Relaxed structures: I4/mmm RbAgO(110) on C2/c Nb2O5(100)

2 cells of RbAgO(110) on 3 of Nb2O5(100), with [001] along [001]; the film is strained by +3.6% and −3.5% in the plane and −0.1% along its normal. The learned potential PET-MAD placed the film on the substrate, for up to three pairs of terminations. DFT then relaxed up to 6 Å on each side of the interface, with the rest of the substrate held and the rest of the film rigid, and the same atoms of each slab alone.

The interface (24 Ag, 36 Nb, 114 O and 24 Rb atoms), relaxed in r2SCAN+rVV10:
198
Lattice="0 5.5447 0 -14.6041 0 0 0 0 51.2" pbc="T T F"
O -9.876 2.349 6.765
O -5.008 2.349 6.765
O -0.14 2.349 6.765
O -14.463 5.122 6.768
O -9.595 5.122 6.768
O -4.726 5.122 6.768
O -12.067 4.896 7.548
O -7.199 4.896 7.548
O -2.331 4.896 7.548
Nb -10.822 0.767 7.566
Nb -5.954 0.767 7.566
Nb -1.086 0.767 7.566
O -12.273 2.125 7.55
O -7.405 2.125 7.55
O -2.537 2.125 7.55
Nb -13.527 3.539 7.565
Nb -8.659 3.539 7.565
Nb -3.791 3.539 7.565
O -10.251 0.87 9.357
O -5.383 0.87 9.357
O -0.515 0.87 9.357
O -14.091 3.641 9.357
O -9.223 3.641 9.357
O -4.355 3.641 9.357
O -12.452 0.005 10.693
O -7.584 0.005 10.693
O -2.716 0.005 10.693
O -11.89 2.777 10.693
O -7.022 2.777 10.693
O -2.154 2.777 10.693
Nb -10.919 1.32 11.094
Nb -6.051 1.32 11.094
Nb -1.183 1.32 11.094
Nb -13.42 4.093 11.095
Nb -8.552 4.093 11.095
Nb -3.684 4.093 11.095
O -14.252 2.2 11.9
O -9.384 2.2 11.9
O -4.516 2.2 11.9
O -10.088 4.972 11.9
O -5.22 4.972 11.9
O -0.352 4.972 11.9
O -11.818 1.142 12.992
O -6.95 1.142 12.992
O -2.082 1.142 12.992
O -12.522 3.915 12.992
O -7.654 3.915 12.992
O -2.786 3.915 12.992
Nb -13.345 2.033 13.807
Nb -8.477 2.033 13.807
Nb -3.609 2.033 13.807
Nb -10.995 4.805 13.807
Nb -6.127 4.805 13.807
Nb -1.259 4.805 13.807
O -14.328 0.571 14.19
O -9.46 0.571 14.19
O -4.592 0.571 14.19
O -10.012 3.344 14.19
O -5.144 3.344 14.19
O -0.276 3.344 14.19
O -12.656 2.5 15.529
O -7.788 2.5 15.529
O -2.92 2.5 15.529
O -11.684 5.272 15.529
O -6.816 5.272 15.529
O -1.948 5.272 15.529
O -10.012 1.657 16.868
O -5.144 1.657 16.868
O -0.276 1.657 16.868
O -14.328 4.429 16.868
O -9.46 4.429 16.868
O -4.592 4.429 16.868
Nb -10.995 0.195 17.251
Nb -6.127 0.195 17.251
Nb -1.259 0.195 17.251
Nb -13.345 2.967 17.251
Nb -8.477 2.967 17.251
Nb -3.609 2.967 17.251
O -12.522 1.086 18.066
O -7.654 1.086 18.066
O -2.786 1.086 18.066
O -11.818 3.858 18.066
O -6.95 3.858 18.066
O -2.082 3.858 18.066
O -10.095 0.039 19.168
O -5.21 0.047 19.162
O -14.262 2.819 19.162
O -9.377 2.811 19.168
O -4.516 2.759 19.155
O -0.352 5.532 19.156
Nb -13.415 0.901 19.869
Nb -6.056 3.673 19.869
Nb -8.575 0.931 20.027
Nb -10.897 3.704 20.028
Nb -3.699 0.922 20.055
Nb -1.168 3.694 20.055
O -2.194 2.242 20.345
O -2.673 5.014 20.345
O -11.894 2.23 20.398
O -6.992 2.221 20.372
O -12.479 4.994 20.373
O -7.577 5.002 20.398
O -14.285 1.381 21.511
O -5.186 4.152 21.51
O -9.189 1.492 21.715
O -10.282 4.264 21.715
O -4.182 1.251 21.887
O -0.685 4.024 21.886
O -7.069 0.493 22.985
O -12.398 3.261 22.987
Nb -13.43 1.61 23.147
Nb -6.041 4.386 23.145
O -11.947 0.544 23.503
O -7.522 3.319 23.502
Nb -8.519 1.541 23.562
Nb -10.952 4.312 23.562
Nb -3.787 1.461 23.781
O -2.331 2.601 23.809
Nb -1.082 4.232 23.781
O -2.534 5.374 23.807
O -14.42 0.076 24.002
O -5.049 2.85 24.001
O -9.508 0.043 24.107
O -9.959 2.815 24.108
O -14.366 2.683 24.359
O -5.103 5.455 24.36
O -8.034 1.535 25.714
O -11.435 4.305 25.713
O -1.104 4.223 25.95
Rb -11.166 1.479 26.005
Ag -5.957 1.502 25.963
O -3.763 1.451 25.95
Ag -13.512 4.273 25.962
Rb -8.298 4.257 26.005
Rb -1.067 1.401 26.153
Rb -3.8 4.169 26.154
Ag -8.096 1.476 27.795
Ag -11.371 4.228 27.793
Ag -3.985 1.397 27.979
Ag -0.879 4.191 27.979
O -8.176 1.427 29.848
O -11.291 4.16 29.846
Ag -6.12 1.404 29.951
O -4.064 1.38 30.014
Ag -13.346 4.176 29.95
O -0.798 4.194 30.014
Rb -11.047 1.386 30.105
Rb -1.117 1.43 30.106
Rb -8.419 4.202 30.106
Rb -3.745 4.158 30.105
Rb -8.416 1.431 32.723
Rb -3.748 1.386 32.722
Rb -11.05 4.158 32.722
Rb -1.114 4.204 32.723
Ag -13.384 1.411 32.87
O -11.321 1.379 32.891
O -0.842 1.439 32.892
O -8.143 4.211 32.892
Ag -6.082 4.184 32.87
O -4.019 4.151 32.891
Ag -11.311 1.376 34.934
Ag -0.858 1.438 34.933
Ag -4.009 4.148 34.934
Ag -8.16 4.211 34.933
Ag -13.387 1.412 36.997
O -11.324 1.383 36.977
O -0.844 1.438 36.976
O -8.146 4.211 36.976
Ag -6.085 4.185 36.997
O -4.022 4.155 36.977
Rb -8.419 1.43 37.148
Rb -3.745 1.386 37.147
Rb -11.047 4.158 37.147
Rb -1.117 4.202 37.148
Rb -11.05 1.386 39.764
Rb -1.114 1.431 39.765
Rb -8.416 4.204 39.765
Rb -3.748 4.158 39.764
O -8.143 1.439 39.934
Ag -6.082 1.411 39.912
O -4.019 1.379 39.933
Ag -13.384 4.184 39.912
O -11.321 4.151 39.933
O -0.842 4.211 39.934
Ag -8.163 1.436 41.977
Ag -4.011 1.397 41.976
Ag -11.313 4.17 41.976
Ag -0.861 4.208 41.977
O -8.153 1.43 44.018
Ag -6.089 1.429 44.043
O -4.026 1.415 44.017
Ag -13.391 4.202 44.043
O -11.328 4.187 44.017
O -0.851 4.202 44.018
Rb -10.945 1.417 44.357
Rb -1.23 1.426 44.371
Rb -8.532 4.198 44.371
Rb -3.643 4.19 44.357

The strained slab of I4/mmm RbAgO(110) alone (24 Ag, 24 O and 24 Rb atoms), relaxed in r2SCAN+rVV10:
72
Lattice="0 5.5447 0 -14.6041 0 0 0 0 32" pbc="T T F"
Rb -10.938 1.4 6.646
Rb -1.228 1.407 6.628
Rb -8.531 4.179 6.63
Rb -3.637 4.173 6.646
O -8.14 1.408 6.913
Ag -6.083 1.405 6.911
O -4.025 1.401 6.912
Ag -13.385 4.176 6.91
O -11.328 4.172 6.912
O -0.839 4.181 6.912
Ag -8.139 1.413 8.959
Ag -4.02 1.385 8.958
Ag -11.323 4.156 8.958
Ag -0.838 4.185 8.959
O -8.134 1.414 11.003
Ag -6.077 1.392 11.032
O -4.019 1.372 11.002
O -11.322 4.144 11.002
Ag -13.38 4.164 11.032
O -0.833 4.186 11.002
Rb -11.039 1.371 11.166
Rb -1.109 1.415 11.167
Rb -3.737 4.143 11.166
Rb -8.411 4.187 11.167
Rb -8.408 1.416 13.784
Rb -3.74 1.371 13.784
Rb -11.042 4.144 13.784
Rb -1.105 4.189 13.784
Ag -13.376 1.397 13.931
Ag -6.074 4.169 13.931
O -11.312 1.364 13.952
O -0.833 1.424 13.953
O -4.01 4.136 13.952
O -8.135 4.197 13.953
Ag -11.303 1.361 15.996
Ag -0.85 1.423 15.995
Ag -4.001 4.133 15.996
Ag -8.152 4.196 15.995
O -11.315 1.368 18.038
O -0.835 1.423 18.037
O -4.013 4.14 18.038
O -8.137 4.196 18.037
Ag -13.378 1.398 18.058
Ag -6.076 4.17 18.058
Rb -8.411 1.415 18.209
Rb -3.737 1.371 18.208
Rb -11.039 4.143 18.208
Rb -1.109 4.187 18.209
Rb -11.042 1.371 20.826
Rb -1.105 1.416 20.826
Rb -3.74 4.144 20.826
Rb -8.408 4.189 20.826
O -8.135 1.424 20.995
Ag -6.074 1.397 20.973
O -4.01 1.364 20.994
O -11.312 4.136 20.994
Ag -13.376 4.169 20.973
O -0.833 4.197 20.995
Ag -8.155 1.421 23.038
Ag -4.003 1.383 23.037
Ag -11.305 4.155 23.037
Ag -0.853 4.193 23.038
O -8.145 1.415 25.079
Ag -6.081 1.414 25.104
O -4.018 1.4 25.078
Ag -13.383 4.187 25.104
O -11.32 4.172 25.078
O -0.843 4.188 25.079
Rb -10.936 1.403 25.418
Rb -1.222 1.411 25.432
Rb -8.524 4.183 25.432
Rb -3.634 4.175 25.418
